Relaxed structures: Pm-3m CsHgF3(110) on F-43m GaAs(110)

3 cells of CsHgF3(110) on 4 of GaAs(110), with [1-11] along [1-10]; the film is strained by +0.9% and +0.9% in the plane and −0.9% along its normal. The learned potential PET-MAD placed the film on the substrate, for up to three pairs of terminations. DFT then relaxed up to 6 Å on each side of the interface, with the rest of the substrate held and the rest of the film rigid, and the same atoms of each slab alone.

The interface (48 As, 21 Cs, 63 F, 48 Ga and 21 Hg atoms), relaxed in r2SCAN+rVV10:
201
Lattice="7.9899 0 0 0 11.2994 0 0 0 60.48" pbc="T T F"
As 3.987 1.229 7.148
As 7.982 1.229 7.148
As 3.987 6.878 7.148
As 7.982 6.878 7.148
Ga 1.99 2.421 7.818
Ga 5.985 2.421 7.818
Ga 1.99 8.071 7.818
Ga 5.985 8.071 7.818
Ga 3.994 0.015 9.302
Ga 7.989 0.015 9.302
Ga 3.994 5.665 9.302
Ga 7.989 5.665 9.302
As 1.995 4.246 9.402
As 5.99 4.246 9.402
As 1.995 9.896 9.402
As 5.99 9.896 9.402
As 3.994 1.387 11.368
As 7.989 1.387 11.368
Ga 1.997 2.811 11.399
Ga 5.992 2.811 11.399
As 3.994 7.037 11.368
As 7.989 7.037 11.368
Ga 1.997 8.46 11.399
Ga 5.992 8.46 11.399
Ga 0 0 13.381
Ga 3.995 0 13.381
As 1.998 4.237 13.381
As 5.992 4.237 13.381
Ga 0 5.65 13.381
Ga 3.995 5.65 13.381
As 1.998 9.887 13.381
As 5.992 9.887 13.381
As 0 1.412 15.379
As 3.995 1.412 15.379
Ga 1.998 2.825 15.379
Ga 5.992 2.825 15.379
As 0 7.062 15.379
As 3.995 7.062 15.379
Ga 1.998 8.475 15.379
Ga 5.992 8.475 15.379
Ga 0 0 17.376
Ga 3.995 0 17.376
As 1.998 4.237 17.376
As 5.992 4.237 17.376
Ga 0 5.65 17.376
Ga 3.995 5.65 17.376
As 1.998 9.887 17.376
As 5.992 9.887 17.376
As 0 1.412 19.373
As 3.995 1.412 19.373
Ga 1.998 2.825 19.373
Ga 5.992 2.825 19.373
As 0 7.062 19.373
As 3.995 7.062 19.373
Ga 1.998 8.475 19.373
Ga 5.992 8.475 19.373
Ga 0 0 21.371
Ga 3.995 0 21.371
As 1.998 4.237 21.371
As 5.992 4.237 21.371
Ga 0 5.65 21.371
Ga 3.995 5.65 21.371
As 1.998 9.887 21.371
As 5.992 9.887 21.371
As 0 1.412 23.368
As 3.995 1.412 23.368
Ga 1.998 2.825 23.368
Ga 5.992 2.825 23.368
As 0 7.062 23.368
As 3.995 7.062 23.368
Ga 1.998 8.475 23.368
Ga 5.992 8.475 23.368
Ga 4.011 5.625 25.336
Ga 7.966 5.639 25.345
Ga 0.005 0.013 25.382
Ga 3.988 0.006 25.379
As 1.987 4.247 25.362
As 5.994 4.199 25.397
As 1.995 9.883 25.373
As 5.996 9.892 25.398
As 0.01 7.051 27.323
As 3.978 7.061 27.291
As 3.98 1.446 27.363
As 7.984 1.421 27.391
Ga 1.987 2.84 27.37
Ga 5.986 8.432 27.396
Ga 1.994 8.502 27.407
Ga 5.986 2.857 27.486
Ga 7.827 5.529 29.211
Ga 4.185 5.599 29.205
As 2.029 4.34 29.348
As 5.963 10.015 29.322
Ga 0.174 11.165 29.282
Ga 3.809 11.225 29.256
As 2.015 9.629 29.533
As 5.979 4.044 29.617
F 7.736 6.812 30.563
F 4.208 6.862 30.558
F 0.205 0.902 30.827
F 3.805 0.882 30.853
Hg 2.06 2.808 31.286
Hg 5.469 9.108 31.563
Hg 0.303 6.537 32.805
Cs 6.797 2.461 32.93
Cs 1.757 10.299 32.94
F 1.306 4.734 32.952
F 7.4 8.416 32.958
Cs 4.09 5.864 33.13
F 1.814 1.866 33.165
F 4.506 8.82 33.473
F 6.82 5.53 34.318
F 1.81 7.426 34.472
F 7.25 11.233 34.502
F 4.459 3.371 34.609
Cs 7.046 8.297 35.935
Hg 0.512 0.755 35.994
Cs 4.579 0.794 36.027
F 7.277 2.69 36.031
Cs 1.747 4.513 35.982
Hg 5.751 4.487 36.003
Hg 3.139 8.309 35.952
F 2.099 10.337 35.964
F 4.439 6.481 36.086
F 1.735 1.652 37.558
F 4.399 3.535 37.558
F 7.062 5.418 37.558
F 1.735 7.301 37.558
F 4.399 9.185 37.558
F 7.062 11.068 37.558
F 4.399 0.71 39.16
Hg 3.067 2.593 39.16
Cs 7.062 2.593 39.16
F 1.735 4.477 39.16
Hg 0.404 6.36 39.16
Cs 4.399 6.36 39.16
F 7.062 8.243 39.16
Cs 1.735 10.126 39.16
Hg 5.73 10.126 39.16
F 1.735 1.652 40.762
F 4.399 3.535 40.762
F 7.062 5.418 40.762
F 1.735 7.301 40.762
F 4.399 9.185 40.762
F 7.062 11.068 40.762
Hg 0.404 0.71 42.364
Cs 4.399 0.71 42.364
F 7.062 2.593 42.364
Cs 1.735 4.477 42.364
Hg 5.73 4.477 42.364
F 4.399 6.36 42.364
Hg 3.067 8.243 42.364
Cs 7.062 8.243 42.364
F 1.735 10.126 42.364
F 1.735 1.652 43.965
F 4.399 3.535 43.965
F 7.062 5.418 43.965
F 1.735 7.301 43.965
F 4.399 9.185 43.965
F 7.062 11.068 43.965
F 4.399 0.71 45.567
Hg 3.067 2.593 45.567
Cs 7.062 2.593 45.567
F 1.735 4.477 45.567
Hg 0.404 6.36 45.567
Cs 4.399 6.36 45.567
F 7.062 8.243 45.567
Cs 1.735 10.126 45.567
Hg 5.73 10.126 45.567
F 1.735 1.652 47.169
F 4.399 3.535 47.169
F 7.062 5.418 47.169
F 1.735 7.301 47.169
F 4.399 9.185 47.169
F 7.062 11.068 47.169
Hg 0.456 0.745 48.761
Cs 4.43 0.728 48.775
F 7.174 2.673 48.771
Cs 1.767 4.494 48.775
Hg 5.783 4.511 48.761
F 4.511 6.439 48.771
Hg 3.12 8.278 48.761
Cs 7.093 8.261 48.775
F 1.848 10.206 48.771
F 4.426 3.561 50.212
F 1.762 7.327 50.212
F 7.089 11.094 50.212
F 1.733 1.652 50.605
F 7.06 5.418 50.605
F 4.397 9.185 50.605
F 4.124 0.517 51.905
Cs 6.939 2.51 51.938
F 1.46 4.284 51.905
Cs 4.276 6.277 51.938
F 6.787 8.05 51.905
Cs 1.613 10.043 51.938
Hg 3.079 2.603 51.99
Hg 0.415 6.369 51.99
Hg 5.742 10.136 51.99
F 4.455 3.581 53.204
F 1.792 7.347 53.204
F 7.119 11.113 53.204

The strained slab of Pm-3m CsHgF3(110) alone (21 Cs, 63 F and 21 Hg atoms), relaxed in r2SCAN+rVV10:
105
Lattice="7.9899 0 0 0 11.2994 0 0 0 35.84" pbc="T T F"
F 4.428 3.583 7.109
F 1.764 7.346 7.109
F 7.082 11.117 7.109
Hg 3.058 2.614 8.329
Hg 0.395 6.379 8.328
Hg 5.715 10.148 8.329
F 4.111 0.54 8.443
Cs 6.914 2.519 8.358
F 1.46 4.306 8.442
Cs 4.253 6.283 8.355
Cs 1.578 10.047 8.359
F 6.795 8.083 8.453
F 1.681 1.642 9.678
F 7.006 5.403 9.665
F 4.339 9.169 9.666
F 4.388 3.554 10.1
F 1.727 7.315 10.101
F 7.043 11.091 10.102
Cs 4.406 0.75 11.524
Hg 0.433 0.761 11.521
F 7.148 2.685 11.526
Cs 1.748 4.511 11.523
Hg 5.761 4.528 11.52
F 4.489 6.451 11.524
Hg 3.098 8.293 11.521
Cs 7.076 8.283 11.525
F 1.818 10.213 11.525
F 1.713 1.662 13.115
F 4.376 3.546 13.115
F 7.04 5.429 13.115
F 1.713 7.312 13.115
F 4.376 9.195 13.115
F 7.04 11.079 13.115
F 4.376 0.721 14.717
Hg 3.045 2.604 14.717
Cs 7.04 2.604 14.717
F 1.713 4.487 14.717
Hg 0.381 6.37 14.717
Cs 4.376 6.37 14.717
F 7.04 8.254 14.717
Cs 1.713 10.137 14.717
Hg 5.708 10.137 14.717
F 1.713 1.662 16.319
F 4.376 3.546 16.319
F 7.04 5.429 16.319
F 1.713 7.312 16.319
F 4.376 9.195 16.319
F 7.04 11.079 16.319
Hg 0.381 0.721 17.92
Cs 4.376 0.721 17.92
F 7.04 2.604 17.92
Cs 1.713 4.487 17.92
Hg 5.708 4.487 17.92
F 4.376 6.37 17.92
Hg 3.045 8.254 17.92
Cs 7.04 8.254 17.92
F 1.713 10.137 17.92
F 1.713 1.662 19.522
F 4.376 3.546 19.522
F 7.04 5.429 19.522
F 1.713 7.312 19.522
F 4.376 9.195 19.522
F 7.04 11.079 19.522
F 4.376 0.721 21.124
Hg 3.045 2.604 21.124
Cs 7.04 2.604 21.124
F 1.713 4.487 21.124
Hg 0.381 6.37 21.124
Cs 4.376 6.37 21.124
F 7.04 8.254 21.124
Cs 1.713 10.137 21.124
Hg 5.708 10.137 21.124
F 1.713 1.662 22.726
F 4.376 3.546 22.726
F 7.04 5.429 22.726
F 1.713 7.312 22.726
F 4.376 9.195 22.726
F 7.04 11.079 22.726
Cs 4.408 0.739 24.331
Hg 0.434 0.755 24.318
F 7.152 2.683 24.328
Cs 1.744 4.505 24.331
Hg 5.761 4.522 24.318
F 4.489 6.45 24.328
Hg 3.097 8.288 24.318
Cs 7.071 8.271 24.331
F 1.825 10.216 24.328
F 4.403 3.571 25.769
F 1.74 7.338 25.769
F 7.067 11.104 25.769
F 1.711 1.662 26.162
F 7.037 5.429 26.162
F 4.374 9.195 26.162
F 4.101 0.528 27.462
Cs 6.917 2.521 27.495
Hg 3.056 2.614 27.546
F 1.438 4.294 27.462
Cs 4.254 6.287 27.495
Hg 0.393 6.38 27.546
F 6.765 8.061 27.462
Cs 1.59 10.054 27.495
Hg 5.72 10.146 27.546
F 4.433 3.591 28.76
F 1.77 7.358 28.76
F 7.096 11.124 28.76
